Relaxed surfaces of WTaN (P4/nmm)

Miller indices refer to the conventional cell with roughly a = 3.1 Å, c = 7.9 Å. A slab's termination, or an adsorbate's site, needn't be the most stable one. Unless it was free, the lattice is the bulk crystal's, which may come from another functional.

A (001) slab (2 N, 2 Ta and 2 W atoms), relaxed in RPBE:
6
Lattice="3.1112 0 0 0 3.1112 0 0 0 20.8693" pbc="T T F"
N 0.778 0.778 7.433
Ta 2.333 2.333 7.833
W 0.778 0.778 9.653
W 2.333 2.333 11.216
Ta 0.778 0.778 13.037
N 2.333 2.333 13.436

A (001) slab with CO added as an adsorbate (1 C, 8 N, 1 O, 8 Ta and 8 W atoms), relaxed in RPBE with the first 12 atoms held:
26
Lattice="6.2223 0 0 0 6.2223 0 0 0 20.8693" pbc="T T F"
N 0.778 0.778 6.183
N 3.889 0.778 6.183
N 0.778 3.889 6.183
N 3.889 3.889 6.183
Ta 2.333 2.333 6.583
Ta 5.445 2.333 6.583
Ta 2.333 5.445 6.583
Ta 5.445 5.445 6.583
W 0.778 0.778 8.403
W 3.889 0.778 8.403
W 0.778 3.889 8.403
W 3.889 3.889 8.403
W 2.324 2.324 9.962
W 5.454 2.324 9.962
W 2.324 5.454 9.962
W 5.454 5.454 9.962
Ta 3.889 0.778 11.768
Ta 0.778 3.889 11.767
Ta 3.889 3.888 11.774
Ta 0.778 0.777 11.94
N 2.361 2.361 12.147
N 5.417 2.361 12.147
N 2.362 5.416 12.147
N 5.416 5.416 12.147
C 0.777 0.775 14.104
O 0.777 0.771 15.261
